Relaxed structures from a DFT study of the reaction H* + H* → H2(g) (recombinative desorption) at two neighbouring rebonded atoms at a step's foot (Si-H and Si-H) on otherwise Cl-covered Si(001)-2×1 with rebonded SB steps

They can include metastable forms and reference structures, such as a clean host or a free molecule. Learned potentials proposed many of the starting structures, and made any amorphous part.

A slab (Cl26H66Si204), relaxed in r2SCAN+rVV10 with the first 128 atoms held:
296
Lattice="15.3748 0 0 0 30.7495 0 0 0 22.5" pbc="T T F"
H 1.922 0.789 6
H 5.766 0.789 6
H 9.609 0.789 6
H 13.453 0.789 6
H 1.922 3.055 6
H 5.766 3.055 6
H 9.609 3.055 6
H 13.453 3.055 6
H 1.922 4.633 6
H 5.766 4.633 6
H 9.609 4.633 6
H 13.453 4.633 6
H 1.922 6.899 6
H 5.766 6.899 6
H 9.609 6.899 6
H 13.453 6.899 6
H 1.922 8.476 6
H 5.766 8.476 6
H 9.609 8.476 6
H 13.453 8.476 6
H 1.922 10.742 6
H 5.766 10.742 6
H 9.609 10.742 6
H 13.453 10.742 6
H 1.922 12.32 6
H 5.766 12.32 6
H 9.609 12.32 6
H 13.453 12.32 6
H 1.922 14.586 6
H 5.766 14.586 6
H 9.609 14.586 6
H 13.453 14.586 6
H 1.922 16.164 6
H 5.766 16.164 6
H 9.609 16.164 6
H 13.453 16.164 6
H 1.922 18.43 6
H 5.766 18.43 6
H 9.609 18.43 6
H 13.453 18.43 6
H 1.922 20.007 6
H 5.766 20.007 6
H 9.609 20.007 6
H 13.453 20.007 6
H 1.922 22.273 6
H 5.766 22.273 6
H 9.609 22.273 6
H 13.453 22.273 6
H 1.922 23.851 6
H 5.766 23.851 6
H 9.609 23.851 6
H 13.453 23.851 6
H 1.922 26.117 6
H 5.766 26.117 6
H 9.609 26.117 6
H 13.453 26.117 6
H 1.922 27.695 6
H 5.766 27.695 6
H 9.609 27.695 6
H 13.453 27.695 6
H 1.922 29.961 6
H 5.766 29.961 6
H 9.609 29.961 6
H 13.453 29.961 6
Si 1.922 1.922 6.968
Si 5.766 1.922 6.968
Si 9.609 1.922 6.968
Si 13.453 1.922 6.968
Si 1.922 5.766 6.968
Si 5.766 5.766 6.968
Si 9.609 5.766 6.968
Si 13.453 5.766 6.968
Si 1.922 9.609 6.968
Si 5.766 9.609 6.968
Si 9.609 9.609 6.968
Si 13.453 9.609 6.968
Si 1.922 13.453 6.968
Si 5.766 13.453 6.968
Si 9.609 13.453 6.968
Si 13.453 13.453 6.968
Si 1.922 17.297 6.968
Si 5.766 17.297 6.968
Si 9.609 17.297 6.968
Si 13.453 17.297 6.968
Si 1.922 21.14 6.968
Si 5.766 21.14 6.968
Si 9.609 21.14 6.968
Si 13.453 21.14 6.968
Si 1.922 24.984 6.968
Si 5.766 24.984 6.968
Si 9.609 24.984 6.968
Si 13.453 24.984 6.968
Si 1.922 28.828 6.968
Si 5.766 28.828 6.968
Si 9.609 28.828 6.968
Si 13.453 28.828 6.968
Si 0 1.922 8.327
Si 3.844 1.922 8.327
Si 7.687 1.922 8.327
Si 11.531 1.922 8.327
Si 0 5.766 8.327
Si 3.844 5.766 8.327
Si 7.687 5.766 8.327
Si 11.531 5.766 8.327
Si 0 9.609 8.327
Si 3.844 9.609 8.327
Si 7.687 9.609 8.327
Si 11.531 9.609 8.327
Si 0 13.453 8.327
Si 3.844 13.453 8.327
Si 7.687 13.453 8.327
Si 11.531 13.453 8.327
Si 0 17.297 8.327
Si 3.844 17.297 8.327
Si 7.687 17.297 8.327
Si 11.531 17.297 8.327
Si 0 21.14 8.327
Si 3.844 21.14 8.327
Si 7.687 21.14 8.327
Si 11.531 21.14 8.327
Si 0 24.984 8.327
Si 3.844 24.984 8.327
Si 7.687 24.984 8.327
Si 11.531 24.984 8.327
Si 0 28.828 8.327
Si 3.844 28.828 8.327
Si 7.687 28.828 8.327
Si 11.531 28.828 8.327
Si 0 3.844 9.632
Si 3.844 3.844 9.632
Si 7.687 3.844 9.632
Si 11.531 3.844 9.632
Si 3.859 11.528 9.619
Si 7.671 11.528 9.619
Si 11.547 11.528 9.618
Si 15.359 11.528 9.619
Si 3.86 26.909 9.619
Si 7.671 26.909 9.619
Si 11.547 26.909 9.619
Si 15.358 26.909 9.619
Si 3.868 15.381 9.669
Si 7.663 15.38 9.669
Si 11.555 15.38 9.669
Si 15.35 15.381 9.669
Si 3.876 19.218 9.708
Si 7.655 19.218 9.708
Si 11.563 19.218 9.708
Si 15.342 19.218 9.708
Si 3.868 23.056 9.669
Si 7.663 23.056 9.669
Si 11.555 23.056 9.669
Si 15.35 23.056 9.669
Si 3.846 7.72 9.79
Si 7.687 7.72 9.79
Si 11.532 7.72 9.79
Si 15.372 7.72 9.79
Si 3.846 30.718 9.789
Si 7.686 30.718 9.789
Si 11.533 30.718 9.789
Si 15.373 30.718 9.789
Si 1.922 11.513 10.888
Si 9.609 11.511 10.883
Si 1.922 26.921 10.885
Si 9.609 26.921 10.885
Si 1.922 3.843 10.953
Si 5.765 3.843 10.953
Si 9.609 3.843 10.952
Si 13.453 3.843 10.953
Si 5.764 11.585 10.955
Si 13.454 11.585 10.955
Si 1.922 15.389 10.953
Si 9.609 15.386 10.954
Si 1.922 19.218 11.002
Si 9.609 19.217 11.002
Si 1.922 23.047 10.954
Si 9.609 23.047 10.954
Si 5.766 26.85 10.957
Si 13.453 26.85 10.957
Si 5.766 15.427 11.071
Si 13.452 15.427 11.071
Si 5.766 23.007 11.071
Si 13.453 23.007 11.071
Si 1.922 7.768 11.225
Si 5.767 7.788 11.235
Si 9.609 7.776 11.229
Si 13.452 7.788 11.235
Si 5.765 19.217 11.167
Si 13.453 19.218 11.167
Si 1.922 30.67 11.224
Si 5.766 30.652 11.234
Si 9.609 30.67 11.225
Si 13.453 30.652 11.235
Si 1.922 13.417 12.185
Si 9.609 13.412 12.183
Si 1.922 25.019 12.186
Si 9.609 25.018 12.186
Si 5.766 13.472 12.339
Si 13.452 13.472 12.339
Si 1.922 17.275 12.308
Si 9.609 17.274 12.307
Si 1.922 21.16 12.308
Si 9.609 21.159 12.308
Si 5.766 24.961 12.342
Si 13.453 24.961 12.342
Si 1.922 1.991 12.424
Si 5.766 1.986 12.422
Si 9.609 1.992 12.424
Si 13.453 1.986 12.423
Si 1.922 5.696 12.423
Si 5.765 5.703 12.42
Si 9.609 5.699 12.419
Si 13.454 5.703 12.42
Si 1.922 9.844 12.531
Si 5.775 9.879 12.55
Si 9.609 9.856 12.533
Si 13.444 9.879 12.55
Si 5.766 17.273 12.546
Si 13.452 17.273 12.546
Si 5.766 21.161 12.547
Si 13.453 21.161 12.547
Si 1.922 28.591 12.524
Si 5.766 28.563 12.547
Si 9.609 28.591 12.524
Si 13.453 28.562 12.547
Si -0.001 2.63 13.632
Si 3.845 2.63 13.632
Si 7.686 2.632 13.632
Si 11.533 2.631 13.632
Si 3.845 5.056 13.63
Si 7.686 5.058 13.626
Si 11.532 5.058 13.626
Si 15.373 5.057 13.63
Si 0.051 13.132 13.58
Si 3.792 13.132 13.58
Si 7.739 13.119 13.579
Si 11.479 13.119 13.579
Si 0.052 25.305 13.583
Si 3.792 25.305 13.582
Si 7.739 25.304 13.583
Si 11.479 25.304 13.583
Si 0.012 10.628 13.731
Si 3.831 10.628 13.731
Si 7.709 10.625 13.749
Si 11.51 10.625 13.749
Si 0.019 27.808 13.735
Si 3.824 27.808 13.735
Si 7.707 27.808 13.735
Si 11.512 27.808 13.735
Si 0.104 17.18 13.8
Si 3.74 17.18 13.8
Si 7.792 17.176 13.8
Si 11.426 17.176 13.8
Si 0.104 21.256 13.801
Si 3.739 21.256 13.801
Si 7.792 21.254 13.801
Si 11.426 21.254 13.801
Si 0.701 15.065 14.902
Si 3.142 15.065 14.902
Si 8.389 15.058 14.897
Si 10.83 15.058 14.897
Si 0.702 23.37 14.904
Si 3.142 23.371 14.904
Si 8.389 23.369 14.904
Si 10.829 23.369 14.904
Si 0.706 19.217 14.977
Si 3.138 19.218 14.977
Si 8.393 19.214 14.977
Si 10.825 19.215 14.977
H 7.716 10.133 15.155
H 11.502 10.133 15.155
Cl 0 1.916 15.565
Cl 3.844 1.914 15.565
Cl 7.687 1.921 15.567
Cl 11.531 1.919 15.566
Cl 0 5.772 15.564
Cl 3.844 5.771 15.564
Cl 7.687 5.782 15.559
Cl 11.531 5.781 15.559
Cl 3.863 9.94 15.681
Cl 15.356 9.941 15.682
Cl 0.018 28.501 15.68
Cl 3.826 28.501 15.679
Cl 7.705 28.501 15.68
Cl 11.513 28.501 15.679
Cl 0.042 15.09 16.857
Cl 3.801 15.09 16.857
Cl 7.733 15.084 16.854
Cl 11.486 15.084 16.854
Cl 0.035 19.217 16.927
Cl 3.808 19.218 16.927
Cl 7.722 19.214 16.927
Cl 11.495 19.215 16.928
Cl 0.043 23.345 16.858
Cl 3.802 23.346 16.858
Cl 7.73 23.345 16.858
Cl 11.488 23.345 16.858
